Relaxed crystal structures

Hg2CdSeS2 (Cmc21), relaxed in HSE06+D3:
{"group": "Cmc2_1", "cell": {"a": 12.528, "b": 7.233, "c": 6.839}, "sites": [["Hg", "8b", 0.1711, 0.1629, 0], ["Cd", "4a", 0, 0.3226, 0.4824], ["Se", "4a", 0, 0.3321, 0.866], ["S", "8b", 0.1678, 0.165, 0.3699]]}

Cd2GeS4 (I-4), relaxed in HSE06+D3:
{"group": "I-4", "cell": {"a": 5.416, "c": 10.816}, "sites": [["Ge", "2a", 0, 0, 0], ["Cd", "2b", 0, 0, 0.5], ["Cd", "2c", 0, 0.5, 0.25], ["S", "8g", 0.2527, 0.1957, 0.1277]]}

Cd2SnS4 (I-4), relaxed in HSE06+D3:
{"group": "I-4", "cell": {"a": 5.535, "c": 11.126}, "sites": [["Sn", "2a", 0, 0, 0], ["Cd", "2b", 0, 0, 0.5], ["Cd", "2c", 0, 0.5, 0.25], ["S", "8g", 0.2646, 0.2132, 0.1326]]}

Cd2GeS4 (I-42m), relaxed in HSE06+D3:
{"group": "I-42m", "cell": {"a": 5.85, "c": 9.862}, "sites": [["Ge", "2a", 0, 0, 0], ["Cd", "4d", 0, 0.5, 0.25], ["S", "8i", 0.2356, 0.2356, 0.1053]]}

Cd2SnS4 (I-42m), relaxed in HSE06+D3:
{"group": "I-42m", "cell": {"a": 5.783, "c": 10.568}, "sites": [["Sn", "2a", 0, 0, 0], ["Cd", "4d", 0, 0.5, 0.25], ["S", "8i", 0.2545, 0.2545, 0.1108]]}

Cd3As2S8 (P-4n2), relaxed in HSE06+D3:
{"group": "P-4n2", "cell": {"a": 8.232, "c": 9.475}, "sites": [["Cd", "2a", 0, 0, 0], ["Cd", "4h", 0, 0.5, -0.026], ["As", "4f", 0.2484, 0.2516, 0.25], ["S", "8i", 0.0113, 0.2568, 0.144], ["S", "8i", 0.4629, 0.2761, 0.1248]]}

HgCdGeS4 (I-4), relaxed in HSE06+D3:
{"group": "I-4", "cell": {"a": 5.802, "c": 9.996}, "sites": [["Ge", "2a", 0, 0, 0], ["Cd", "2c", 0, 0.5, 0.25], ["Hg", "2d", 0, 0.5, 0.75], ["S", "8g", 0.2371, 0.2385, 0.1037]]}

Cd2TiS4 (I-42m), relaxed in HSE06+D3:
{"group": "I-42m", "cell": {"a": 5.714, "c": 10.408}, "sites": [["Ti", "2a", 0, 0, 0], ["Cd", "4d", 0, 0.5, 0.25], ["S", "8i", 0.2423, 0.2423, 0.107]]}

Cd10TiGe4S20 (I-4), relaxed in HSE06+D3:
{"group": "I-4", "cell": {"a": 13.012, "c": 9.982}, "sites": [["Ti", "2a", 0, 0, 0], ["Ge", "8g", 0.3991, 0.8014, -0.0006], ["Cd", "2c", 0, 0.5, 0.25], ["Cd", "2d", 0, 0.5, 0.75], ["Cd", "8g", 0.101, 0.201, 0.254], ["Cd", "8g", 0.2017, 0.9003, 0.2535], ["S", "8g", 0.143, 0.048, 0.1104], ["S", "8g", 0.5416, 0.8489, 0.1027], ["S", "8g", 0.9425, 0.6483, 0.1068], ["S", "8g", 0.3408, 0.4465, 0.1043], ["S", "8g", 0.743, 0.2452, 0.104]]}

Cd2Sn3S8 (R-3m), relaxed in HSE06+D3:
{"group": "R-3m", "cell": {"a": 7.528, "c": 17.729}, "sites": [["Sn", "9d", 0.5, 0, 0.5], ["Cd", "6c", 0, 0, 0.4014], ["S", "6c", 0, 0, 0.249], ["S", "18h", 0.814, 0.186, 0.4178]]}

HgCd3Ge2S8 (P-4), relaxed in HSE06+D3:
{"group": "P-4", "cell": {"a": 5.819, "c": 9.955}, "sites": [["Hg", "1a", 0, 0, 0], ["Cd", "1b", 0, 0, 0.5], ["Cd", "1c", 0.5, 0.5, 0], ["Cd", "1d", 0.5, 0.5, 0.5], ["Ge", "2g", 0, 0.5, 0.7497], ["S", "4h", 0.2379, 0.7364, 0.8539], ["S", "4h", 0.2364, 0.2637, 0.6447]]}

HgCdGeS4 (I-4), relaxed in HSE06+D3:
{"group": "I-4", "cell": {"a": 5.413, "c": 10.8}, "sites": [["Ge", "2a", 0, 0, 0], ["Cd", "2b", 0, 0, 0.5], ["Hg", "2c", 0, 0.5, 0.25], ["S", "8g", 0.2557, 0.1927, 0.1277]]}

HgCdGeS4 (Pc), relaxed in HSE06+D3:
{"group": "Pn", "cell": {"a": 7.607, "b": 6.631, "c": 6.295, "beta": 89.29}, "sites": [["Ge", "2a", 0.5, 0.8282, 0], ["Hg", "2a", 0.2486, 0.3361, 0.0011], ["Cd", "2a", -0.0014, 0.8524, -0.0007], ["S", "2a", 0.4658, 0.7976, 0.3484], ["S", "2a", 0.2303, 0.3562, 0.4032], ["S", "2a", 0.0281, 0.8539, 0.4004], ["S", "2a", 0.7729, 0.3115, 0.341]]}

HgCdGeS4 (Pc), relaxed in HSE06+D3:
{"group": "Pn", "cell": {"a": 7.976, "b": 6.564, "c": 6.272, "beta": 90.08}, "sites": [["Ge", "2a", 0.5, 0.8194, 0], ["Hg", "2a", 0.2577, 0.303, 0.0041], ["Cd", "2a", 0.746, 0.3034, 0.0009], ["S", "2a", 0.5006, 0.8682, 0.3483], ["S", "2a", 0.2411, 0.3207, 0.4066], ["S", "2a", 0.7591, 0.3189, 0.404], ["S", "2a", 0.001, 0.8808, 0.3371]]}
